Relaxed structures: P-3m1 BaMg2P2(0001) on P63/mmc WSe2(0001)

4 cells of BaMg2P2(0001) on 7 of WSe2(0001), with [2-1-10] along [5-4-10]; the film is strained by +0.3% and +0.3% in the plane and −0.1% along its normal. The learned potential PET-MAD placed the film on the substrate, for up to three pairs of terminations. DFT then relaxed up to 6 Å on each side of the interface, with the rest of the substrate held and the rest of the film rigid, and the same atoms of each slab alone.

The interface (12 Ba, 24 Mg, 24 P, 56 Se and 28 W atoms), relaxed in r2SCAN+rVV10:
144
Lattice="-1.6497 8.5719 0 -6.5986 -5.7146 0 0 0 60.48" pbc="T T F"
Se -6.592 -1.912 6.949
Se -3.293 -1.912 6.949
Se -4.942 0.946 6.949
Se -1.643 0.946 6.949
Se -6.592 3.803 6.949
Se -3.293 3.803 6.949
Se -1.643 6.66 6.949
W -6.595 -3.817 8.613
W -4.945 -0.959 8.613
W -1.646 -0.959 8.613
W -6.595 1.898 8.613
W -3.296 1.898 8.613
W -4.945 4.755 8.613
W -1.646 4.755 8.613
Se -6.595 -1.912 10.273
Se -3.296 -1.912 10.273
Se -4.945 0.945 10.273
Se -1.646 0.945 10.273
Se -6.595 3.803 10.273
Se -3.296 3.803 10.273
Se -1.646 6.66 10.273
Se -6.599 -3.81 13.589
Se -4.949 -0.952 13.589
Se -1.65 -0.952 13.589
Se -6.599 1.905 13.589
Se -3.299 1.905 13.589
Se -4.949 4.762 13.589
Se -1.65 4.762 13.589
W -6.599 -1.905 15.255
W -3.299 -1.905 15.255
W -4.949 0.952 15.255
W -1.65 0.952 15.255
W -6.599 3.81 15.255
W -3.299 3.81 15.255
W -1.65 6.667 15.255
Se -6.599 -3.81 16.922
Se -4.949 -0.952 16.922
Se -1.65 -0.952 16.922
Se -6.599 1.905 16.922
Se -3.299 1.905 16.922
Se -4.949 4.762 16.922
Se -1.65 4.762 16.922
Se -6.599 -1.905 20.131
Se -3.299 -1.905 20.131
Se -4.949 0.952 20.131
Se -1.65 0.952 20.131
Se -6.599 3.81 20.131
Se -3.299 3.81 20.131
Se -1.65 6.667 20.131
W -6.599 -3.81 21.797
W -4.949 -0.952 21.797
W -1.65 -0.952 21.797
W -6.599 1.905 21.797
W -3.299 1.905 21.797
W -4.949 4.762 21.797
W -1.65 4.762 21.797
Se -6.599 -1.905 23.463
Se -3.299 -1.905 23.463
Se -4.949 0.952 23.463
Se -1.65 0.952 23.463
Se -6.599 3.81 23.463
Se -3.299 3.81 23.463
Se -1.65 6.667 23.463
Se -6.595 -3.797 26.73
Se -4.954 -0.933 26.7
Se -1.651 -0.923 26.733
Se -6.612 1.921 26.733
Se -3.3 1.926 26.724
Se -4.953 4.779 26.722
Se -1.658 4.784 26.724
W -6.595 -1.883 28.378
W -3.312 -1.88 28.378
W -4.954 0.962 28.379
W -1.655 0.983 28.401
W -6.591 3.826 28.4
W -3.304 3.829 28.391
W -1.663 6.678 28.402
Se -4.954 -0.934 30.039
Se -6.583 -3.779 30.066
Se -1.672 -0.922 30.065
Se -6.602 1.906 30.066
Se -3.316 1.923 30.065
Se -4.948 4.796 30.063
Se -1.647 4.771 30.065
Mg -5.723 -3.276 32.939
Mg -2.376 -0.421 32.934
Mg -6.524 1.053 32.933
Mg -3.22 3.884 32.957
P -4.873 -0.88 33.555
P -1.585 1.97 33.576
P -5.697 3.417 33.575
P -2.388 6.257 33.584
Ba -6.521 -5.639 35.708
Ba -3.221 -2.776 35.704
Ba -7.341 -1.356 35.705
Ba -4.052 1.503 35.705
P -5.696 -3.257 37.807
P -2.396 -0.4 37.807
P -6.521 1.029 37.807
P -3.221 3.886 37.807
Mg -4.871 -0.876 38.564
Mg -1.572 1.981 38.564
Mg -5.696 3.41 38.564
Mg -2.396 6.267 38.564
Mg -5.696 -3.257 40.419
Mg -2.396 -0.4 40.419
Mg -6.521 1.029 40.419
Mg -3.221 3.886 40.419
P -4.871 -0.876 41.177
P -1.572 1.981 41.177
P -5.696 3.41 41.177
P -2.396 6.267 41.177
Ba -6.521 -5.638 43.276
Ba -3.221 -2.781 43.276
Ba -7.345 -1.352 43.276
Ba -4.046 1.505 43.276
P -5.696 -3.257 45.375
P -2.396 -0.4 45.375
P -6.521 1.029 45.375
P -3.221 3.886 45.375
Mg -4.871 -0.876 46.132
Mg -1.572 1.981 46.132
Mg -5.696 3.41 46.132
Mg -2.396 6.267 46.132
Mg -5.696 -3.257 47.987
Mg -2.396 -0.4 47.987
Mg -6.521 1.029 47.987
Mg -3.221 3.886 47.987
P -4.871 -0.876 48.745
P -1.572 1.981 48.745
P -5.696 3.41 48.745
P -2.396 6.267 48.745
Ba -6.521 -5.638 50.823
Ba -3.222 -2.781 50.823
Ba -7.346 -1.352 50.823
Ba -4.047 1.505 50.823
P -5.698 -3.258 52.993
P -2.399 -0.401 52.993
P -6.523 1.028 52.993
P -3.224 3.885 52.993
Mg -4.875 -0.874 53.544
Mg -1.576 1.983 53.544
Mg -5.7 3.412 53.544
Mg -2.401 6.269 53.544

The strained slab of P-3m1 BaMg2P2(0001) alone (12 Ba, 24 Mg and 24 P atoms), relaxed in r2SCAN+rVV10:
60
Lattice="-1.6497 8.5719 0 -6.5986 -5.7146 0 0 0 33.6" pbc="T T F"
Mg -5.692 -3.258 6.509
Mg -2.393 -0.401 6.509
Mg -6.517 1.028 6.509
Mg -3.218 3.886 6.509
P -4.867 -0.877 7.071
P -1.568 1.98 7.071
P -5.692 3.409 7.071
P -2.393 6.266 7.071
Ba -6.515 -5.636 9.233
Ba -3.216 -2.779 9.233
Ba -7.34 -1.35 9.233
Ba -4.041 1.507 9.233
P -5.689 -3.254 11.331
P -2.39 -0.397 11.331
P -6.514 1.032 11.331
P -3.214 3.889 11.331
Mg -4.864 -0.873 12.089
Mg -1.565 1.984 12.089
Mg -5.689 3.413 12.089
Mg -2.39 6.27 12.089
Mg -5.689 -3.254 13.944
Mg -2.39 -0.397 13.944
Mg -6.514 1.032 13.944
Mg -3.214 3.889 13.944
P -4.864 -0.873 14.702
P -1.565 1.984 14.702
P -5.689 3.413 14.702
P -2.39 6.27 14.702
Ba -6.514 -5.635 16.8
Ba -3.215 -2.778 16.8
Ba -7.339 -1.349 16.8
Ba -4.039 1.508 16.8
P -5.689 -3.254 18.899
P -2.39 -0.397 18.899
P -6.514 1.032 18.899
P -3.214 3.889 18.899
Mg -4.864 -0.873 19.657
Mg -1.565 1.984 19.657
Mg -5.689 3.413 19.657
Mg -2.39 6.27 19.657
Mg -5.689 -3.254 21.512
Mg -2.39 -0.397 21.512
Mg -6.514 1.032 21.512
Mg -3.214 3.889 21.512
P -4.864 -0.873 22.27
P -1.565 1.984 22.27
P -5.689 3.413 22.27
P -2.39 6.27 22.27
Ba -6.515 -5.635 24.348
Ba -3.215 -2.777 24.348
Ba -7.34 -1.349 24.348
Ba -4.04 1.508 24.348
P -5.692 -3.255 26.518
P -2.392 -0.397 26.518
P -6.516 1.031 26.518
P -3.217 3.889 26.518
Mg -4.868 -0.871 27.068
Mg -1.569 1.987 27.068
Mg -5.693 3.415 27.068
Mg -2.394 6.273 27.068
